Crystal record: Cs2K3NaH4Cl2 (C2)

This crystal was derived from CsNa2H2F (Immm; itself a constructed crystal) by replacing 75% of the Na by K in an ordered pattern, then replacing F by Cl.

Method
The DFT code relaxed the cell in r2SCAN, with the DFT code's soft PAW datasets, plane waves to 500 eV, Gaussian smearing of 0.02 eV. That geometry also served for the hybrid HSE06. A copy was also relaxed with PBEsol.

Computing times, on virtual CPUs of a shared AMD EPYC server
Method | k-points | One run
r2SCAN | 4×4×4 | 90 s on 1 CPU
PBEsol | 4×4×4 | 49 s on 1 CPU
r2SCAN+D4 | 4×4×4 | 39 s on 1 CPU
HSE06 | 3×3×3 | 65 s on 2 CPUs
One run is the wall time to compute the 12-atom cell from scratch, at fixed geometry with those k-points, plus any analysis of its bands, orbitals and charges, which differs between methods. Semilocal runs correct the energies, forces and stresses of HSE06 for a coarse k-mesh, and a single run's time leaves them out.

An atom moved by 1.3 Å as the cell relaxed, so its bonds may not be those that it was built with. The cell's proportions changed by 27% as it relaxed. The relaxed crystal lies within 0.1 Å of the higher symmetry Amm2. In a test of crystals so near a higher symmetry, about one in twenty had stopped over 1 meV per atom short of its minimum. The HSE06 k-mesh is coarse, which can put its gap about 0.05 eV off.

Structure
data_Cs2K3NaH4Cl2
_symmetry_space_group_name_H-M 'C2'
_symmetry_Int_Tables_number 5
_cell_length_a 6.878
_cell_length_b 15.472
_cell_length_c 6.882
_cell_angle_alpha 90
_cell_angle_beta 90.12
_cell_angle_gamma 90
loop_
_atom_site_label
_atom_site_fract_x
_atom_site_fract_y
_atom_site_fract_z
H1 0.2632 0.2796 0.2644
H2 0.263 0.2807 0.7358
Cl1 0 0.9936 0.5
Cl2 0 0.5036 0
Na1 0 0.8057 0.5
K1 0 0.3078 0
K2 0 0.699 0
K3 0 0.1942 0.5
Cs1 0 0.938 0
Cs2 0 0.4376 0.5

Stability
At 0 K, r2SCAN finds no imaginary vibration at the zone centre.

Properties
Band gap (eV): r2SCAN gives 2.79, HSE06 gives 3.36, PBEsol gives 2.37
Formation energy (eV/atom): r2SCAN gives −0.889, PBEsol gives −0.771
Volume per atom (Å³): r2SCAN gives 30.52, PBEsol gives 29.48
Mean static permittivity: r2SCAN gives 5.6, PBEsol gives 6.2
Bulk modulus (GPa): PBEsol gives 13

In r2SCAN the gap is indirect; the valence edge is mainly H s.